Relaxed structures: Fm-3m K2Se(110) on I4/mmm KAgO(101)

4 cells of K2Se(110) on 3 of KAgO(101), with [1-10] along [10-1]; the film is strained by +3.4% and −4.0% in the plane and +0.2% along its normal. The learned potential PET-MAD placed the film on the substrate, for up to three pairs of terminations. DFT then relaxed up to 6 Å on each side of the interface, with the rest of the substrate held and the rest of the film rigid, and the same atoms of each slab alone.

The interface (48 Ag, 104 K, 48 O and 28 Se atoms), relaxed in r2SCAN+rVV10:
228
Lattice="8.4048 7.3546 0 -13.8559 7.3546 0 0 0 50.4" pbc="T T F"
K -2.679 2.208 6.679
K -9.115 9.563 6.679
K -1.695 9.563 6.679
O -2.34 4.41 7.644
O -8.775 11.764 7.644
O -1.355 11.764 7.644
Ag -9.839 6.348 8.215
Ag -2.419 6.348 8.215
Ag 5.001 6.348 8.215
K 1.494 1.378 8.279
Ag -0.463 4.114 8.346
K -4.942 8.733 8.279
K 2.479 8.733 8.279
Ag -6.898 11.468 8.346
Ag 0.522 11.468 8.346
O -9.853 8.318 8.847
O -2.432 8.318 8.847
O 4.988 8.318 8.847
O -6.004 3.82 9.078
O 1.416 3.82 9.078
O -5.02 11.175 9.078
Ag -7.959 8.038 9.631
Ag -0.538 8.038 9.631
Ag 6.882 8.038 9.631
Ag -6.003 5.769 9.708
Ag 1.417 5.769 9.708
Ag -5.018 13.124 9.708
K -3.559 3.48 9.834
K 3.861 3.48 9.834
K -2.574 10.835 9.834
O 0.369 0.362 10.373
O -6.067 7.717 10.373
O 1.354 7.717 10.373
K -10.989 7.552 11.329
K -3.569 7.552 11.329
K 3.852 7.552 11.329
K 0.546 2.823 11.389
K -5.89 10.178 11.389
K 1.53 10.178 11.389
O -4.404 2.64 12.312
O 3.017 2.64 12.312
O -3.419 9.994 12.312
K -6.872 6.973 12.864
K 0.549 6.973 12.864
K 7.969 6.973 12.864
Ag -2.497 2.365 13.006
Ag -4.422 4.565 13.006
Ag 2.998 4.565 13.006
Ag -8.933 9.72 13.006
Ag -1.513 9.72 13.006
Ag -3.438 11.92 13.006
O -0.591 2.129 13.714
O -11.824 6.486 13.714
O -4.404 6.486 13.714
O 3.017 6.486 13.714
O -7.027 9.484 13.714
O 0.393 9.484 13.714
Ag -0.572 4.05 14.421
Ag -9.918 6.25 14.421
Ag -2.497 6.25 14.421
Ag 4.923 6.25 14.421
Ag -7.008 11.405 14.421
Ag 0.412 11.405 14.421
K 1.877 1.642 14.563
K -4.559 8.997 14.563
K 2.861 8.997 14.563
O -8.011 5.976 15.115
O -0.591 5.976 15.115
O 6.829 5.976 15.115
K -1.42 1.09 16.079
K -5.544 5.802 16.079
K 1.877 5.802 16.079
K -7.856 8.445 16.079
K -0.436 8.445 16.079
K -4.559 13.157 16.079
O 1.048 0.917 17.043
O -5.388 8.271 17.043
O 2.032 8.271 17.043
K -8.841 5.25 17.594
K -1.42 5.25 17.594
K 6 5.25 17.594
Ag 1.029 2.842 17.736
Ag -10.902 7.997 17.736
Ag -3.482 7.997 17.736
Ag 3.938 7.997 17.736
Ag -5.407 10.197 17.736
Ag 2.013 10.197 17.736
O -6.373 4.763 18.444
O 1.048 4.763 18.444
O -8.996 7.761 18.444
O -1.576 7.761 18.444
O 5.845 7.761 18.444
O -5.388 12.118 18.444
Ag -2.542 2.327 19.151
Ag -4.467 4.527 19.151
Ag 2.954 4.527 19.151
Ag -8.977 9.682 19.151
Ag -1.557 9.682 19.151
Ag -3.482 11.882 19.151
K -6.528 7.274 19.294
K 0.892 7.274 19.294
K 8.312 7.274 19.294
O -2.569 4.244 19.859
O 4.846 4.244 19.873
O -1.586 11.598 19.876
K -7.506 4.036 20.794
K -0.09 4.103 20.796
K -9.826 6.72 20.792
K -2.321 6.684 20.779
K -6.527 11.47 20.765
K 5.013 6.684 20.852
O -7.334 6.549 21.71
O 0.136 6.548 21.809
O 7.503 6.575 21.804
K -3.439 3.401 22.347
Ag -5.391 6.335 22.322
K -2.468 10.769 22.285
Ag -7.34 8.501 22.373
K -9.822 10.745 22.443
Ag -0.975 1.171 22.463
Ag 0.005 8.485 22.479
Ag -4.439 13.644 22.481
Ag 2.018 6.211 22.565
O -7.279 10.431 23.026
O -1 3.13 23.085
O -3.484 6.116 23.055
O -10.931 6.001 23.197
O -0.075 10.428 23.151
O 3.93 5.915 23.32
K -8.447 5.575 23.794
Ag 0.825 2.823 23.916
K -1.063 5.61 23.949
K -7.376 12.846 23.95
Ag -11.049 7.914 24.003
Ag 3.843 7.854 23.99
Ag 1.755 10.045 23.999
Ag -3.669 7.887 24.093
Ag -5.621 9.986 24.118
O 2.643 2.464 24.72
O 3.665 9.756 24.662
K -4.537 4.868 25.081
O -3.974 9.533 25.274
K -3.159 11.969 25.315
K 3.311 4.71 25.601
K 1.812 2.072 27.188
K 3.925 8.938 27.156
K -2.701 8.125 27.254
K -5.426 10.29 27.416
Se 0.593 8.145 27.575
K -9.52 7.28 27.722
Se -8.646 10.35 27.703
Se -4.31 13.671 27.653
K -6.846 3.822 27.838
Se -3.652 4.769 27.92
K -0.541 5.193 27.85
K 6.444 5.908 27.947
Se 0.818 3.661 30.244
Se -8.243 5.558 30.187
Se -4.027 9.253 30.231
K -0.757 9.604 30.238
K -0.031 0.534 30.301
K 3.997 4.221 30.339
K 1.813 6.927 30.26
Se 5.027 7.433 30.271
K -7.309 8.829 30.288
K -3.106 12.358 30.289
K -2.48 3.188 30.374
K -4.944 6.158 30.361
K 2.025 2.325 32.969
K -7.004 4.163 32.969
Se -3.709 4.637 32.969
K -0.411 5.115 32.968
K 6.228 6.002 32.969
K -9.44 6.954 32.968
K -2.801 7.84 32.969
Se 0.493 8.314 32.969
K 3.791 8.792 32.968
Se -8.536 10.153 32.969
K -5.238 10.631 32.968
Se -4.333 13.83 32.969
K -0.099 0.518 35.673
K -2.489 3.244 35.674
Se 0.805 3.718 35.673
K 4.104 4.196 35.673
Se -8.224 5.556 35.673
K -4.926 6.034 35.673
K 1.713 6.921 35.674
Se 5.008 7.395 35.673
K -7.316 8.76 35.674
Se -4.021 9.234 35.673
K -0.723 9.712 35.673
K -3.114 12.437 35.674
K 2.025 2.325 38.378
K -7.004 4.163 38.378
Se -3.709 4.637 38.378
K -0.411 5.115 38.377
K 6.228 6.002 38.378
K -9.44 6.954 38.377
K -2.801 7.84 38.378
Se 0.493 8.314 38.378
K 3.791 8.792 38.377
Se -8.536 10.153 38.378
K -5.238 10.631 38.377
Se -4.333 13.83 38.378
K -0.107 0.527 41.033
K -2.477 3.233 41.032
K 4.095 4.205 41.033
K -4.934 6.043 41.033
K 1.726 6.91 41.032
K -7.304 8.749 41.032
K -0.732 9.72 41.033
K -3.101 12.426 41.032
Se 0.804 3.718 41.13
Se -8.225 5.557 41.13
Se 5.007 7.395 41.13
Se -4.022 9.234 41.13
Se -3.713 4.631 43.628
Se 0.489 8.309 43.628
Se -8.54 10.147 43.628
Se -4.338 13.825 43.628
K 2.097 2.236 43.727
K -6.932 4.075 43.727
K -0.485 5.2 43.723
K 6.3 5.914 43.727
K -9.514 7.038 43.723
K -2.73 7.752 43.727
K 3.717 8.877 43.723
K -5.312 10.716 43.723

The strained slab of Fm-3m K2Se(110) alone (56 K and 28 Se atoms), relaxed in r2SCAN+rVV10:
84
Lattice="8.4048 7.3546 0 -13.8559 7.3546 0 0 0 30.24" pbc="T T F"
K 2.095 2.244 7.062
K -6.932 4.071 7.083
K -0.483 5.195 7.084
K 6.303 5.909 7.078
K -9.512 7.035 7.084
K -2.729 7.747 7.084
K 3.721 8.873 7.081
K -5.304 10.71 7.072
Se -3.711 4.63 7.176
Se 0.493 8.307 7.173
Se -8.538 10.149 7.166
Se -4.33 13.824 7.169
Se 0.805 3.713 9.677
Se -8.227 5.557 9.681
Se 5.009 7.391 9.677
Se -4.023 9.232 9.678
K -0.113 0.53 9.763
K -2.471 3.219 9.768
K 4.088 4.204 9.762
K -4.945 6.043 9.767
K 1.73 6.902 9.763
K -7.301 8.745 9.761
K -0.741 9.723 9.766
K -3.099 12.416 9.764
K 2.025 2.321 12.42
K -7.005 4.16 12.42
Se -3.71 4.634 12.42
K -0.412 5.112 12.419
K 6.227 5.999 12.42
K -9.441 6.951 12.419
K -2.802 7.837 12.42
Se 0.492 8.311 12.42
K 3.791 8.789 12.419
Se -8.537 10.15 12.42
K -5.239 10.628 12.419
Se -4.334 13.827 12.42
K -0.1 0.515 15.124
K -2.49 3.241 15.125
Se 0.805 3.715 15.124
K 4.103 4.193 15.124
Se -8.225 5.553 15.124
K -4.926 6.031 15.124
K 1.712 6.918 15.125
Se 5.007 7.392 15.124
K -7.317 8.757 15.125
Se -4.022 9.231 15.124
K -0.724 9.709 15.124
K -3.114 12.434 15.125
K 2.025 2.321 17.829
K -7.005 4.16 17.829
Se -3.71 4.634 17.829
K -0.412 5.112 17.828
K 6.227 5.999 17.829
K -9.441 6.951 17.828
K -2.802 7.837 17.829
Se 0.492 8.311 17.829
K 3.791 8.789 17.828
Se -8.537 10.15 17.829
K -5.239 10.628 17.828
Se -4.334 13.827 17.829
K -0.108 0.524 20.483
K -2.478 3.23 20.483
K 4.094 4.201 20.483
K -4.935 6.04 20.483
K 1.725 6.907 20.483
K -7.304 8.746 20.483
K -0.733 9.717 20.483
K -3.102 12.423 20.483
Se 0.803 3.715 20.581
Se -8.226 5.554 20.581
Se 5.006 7.392 20.581
Se -4.023 9.231 20.581
Se -3.714 4.628 23.079
Se 0.488 8.306 23.079
Se -8.541 10.144 23.079
Se -4.339 13.822 23.079
K 2.096 2.233 23.178
K -6.933 4.072 23.178
K -0.486 5.197 23.174
K 6.299 5.911 23.178
K -9.515 7.035 23.174
K -2.73 7.749 23.178
K 3.717 8.874 23.174
K -5.313 10.713 23.174
